Relaxed crystal structures

KMoO3 (Pm-3m), relaxed in r2SCAN:
{"group": "Pm-3m", "cell": {"a": 3.917}, "sites": [["K", "1b", 0.5, 0.5, 0.5], ["Mo", "1a", 0, 0, 0], ["O", "3d", 0.5, 0, 0]]}

KMoO3 (Pm-3m), relaxed in PBEsol:
{"group": "Pm-3m", "cell": {"a": 3.905}, "sites": [["K", "1b", 0.5, 0.5, 0.5], ["Mo", "1a", 0, 0, 0], ["O", "3d", 0.5, 0, 0]]}

RbMoO3 (Pm-3m), relaxed in r2SCAN:
{"group": "Pm-3m", "cell": {"a": 3.965}, "sites": [["Rb", "1b", 0.5, 0.5, 0.5], ["Mo", "1a", 0, 0, 0], ["O", "3d", 0.5, 0, 0]]}

InWO3 (Pm-3m), relaxed in PBEsol:
{"group": "Pm-3m", "cell": {"a": 3.961}, "sites": [["In", "1b", 0.5, 0.5, 0.5], ["W", "1a", 0, 0, 0], ["O", "3d", 0.5, 0, 0]]}

KTcO3 (Pm-3m), relaxed in r2SCAN:
{"group": "Pm-3m", "cell": {"a": 3.878}, "sites": [["K", "1b", 0.5, 0.5, 0.5], ["Tc", "1a", 0, 0, 0], ["O", "3d", 0.5, 0, 0]]}

NaMoO3 (Pnma), relaxed in r2SCAN:
{"group": "Pnma", "cell": {"a": 5.424, "b": 7.712, "c": 5.414}, "sites": [["Na", "4c", 0.0121, 0.25, 0.5012], ["Mo", "4a", 0, 0, 0], ["O", "4c", 0.4951, 0.25, 0.5331], ["O", "8d", 0.2157, 0.5165, 0.7154]]}

LiMoO3 (R3c), relaxed in PBEsol:
{"group": "R3c", "cell": {"a": 5.124, "c": 13.493}, "sites": [["Li", "6a", 0, 0, 0.283], ["Mo", "6a", 0, 0, -0.0004], ["O", "18b", 0.0618, 0.3368, 0.08]]}

LiMoO3 (Pnma), relaxed in r2SCAN:
{"group": "Pnma", "cell": {"a": 5.335, "b": 7.45, "c": 5.145}, "sites": [["Li", "4c", 0.0084, 0.25, 0.4998], ["Mo", "4a", 0, 0, 0], ["O", "4c", 0.4739, 0.25, 0.6034], ["O", "8d", 0.1954, 0.5524, 0.69]]}

LiMoO3 (Pnma), relaxed in PBEsol:
{"group": "Pnma", "cell": {"a": 5.326, "b": 7.444, "c": 5.144}, "sites": [["Li", "4c", 0.0079, 0.25, 0.4993], ["Mo", "4a", 0, 0, 0], ["O", "4c", 0.4753, 0.25, 0.3994], ["O", "8d", 0.1958, 0.551, 0.3092]]}

LiMoO3 (Im-3), relaxed in r2SCAN:
{"group": "Im-3", "cell": {"a": 7.454}, "sites": [["Li", "2a", 0, 0, 0], ["Li", "6b", 0, 0.5, 0.5], ["Mo", "8c", 0.25, 0.25, 0.25], ["O", "24g", 0, 0.1944, 0.2951]]}

LiMoO3 (Imm2), relaxed in r2SCAN:
{"group": "Imm2", "cell": {"a": 7.472, "b": 7.457, "c": 7.453}, "sites": [["Li", "2a", 0, 0, 0], ["Li", "2a", 0, 0, 0.4086], ["Li", "2b", 0, 0.5, 0.4115], ["Li", "2b", 0, 0.5, 0.9158], ["Mo", "8e", 0.2478, 0.2482, 0.6596], ["O", "4c", 0.2932, 0, 0.1018], ["O", "4c", 0.2973, 0, 0.713], ["O", "4d", 0, 0.192, 0.2012], ["O", "4d", 0, 0.1961, 0.6128], ["O", "8e", 0.1965, 0.2966, 0.9086]]}

LiMoO3 (Imm2), relaxed in PBEsol:
{"group": "Imm2", "cell": {"a": 7.464, "b": 7.45, "c": 7.44}, "sites": [["Li", "2a", 0, 0, 0], ["Li", "2a", 0, 0, 0.4089], ["Li", "2b", 0, 0.5, 0.4114], ["Li", "2b", 0, 0.5, 0.9169], ["Mo", "8e", 0.2479, 0.2483, 0.6593], ["O", "4c", 0.2916, 0, 0.1021], ["O", "4c", 0.2957, 0, 0.7125], ["O", "4d", 0, 0.1936, 0.201], ["O", "4d", 0, 0.1978, 0.6132], ["O", "8e", 0.1971, 0.2964, 0.9085]]}

LiMoO3 (P-1), relaxed in r2SCAN:
{"group": "P-1", "cell": {"a": 5.556, "b": 5.634, "c": 5.767, "alpha": 51.6, "beta": 53.84, "gamma": 52.91}, "sites": [["Li", "2i", 0.3626, 0.3714, 0.337], ["Mo", "2i", 0.2027, 0.1336, 0.132], ["O", "2i", 0.5823, 0.927, 0.2472], ["O", "2i", 0.2122, 0.5453, 0.9753], ["O", "2i", 0.9309, 0.2037, 0.5783]]}

LiMoO3 (P21/c), relaxed in r2SCAN:
{"group": "P2_1/n", "cell": {"a": 5.098, "b": 5.013, "c": 8.236, "beta": 88.98}, "sites": [["Li", "4e", 0.2808, 0.0507, 0.6968], ["Mo", "4e", 0.212, -0.0058, 0.0816], ["O", "4e", 0.095, 0.2316, 0.9021], ["O", "4e", 0.5889, 0.1942, 0.0684], ["O", "4e", 0.13, 0.2445, 0.2386]]}
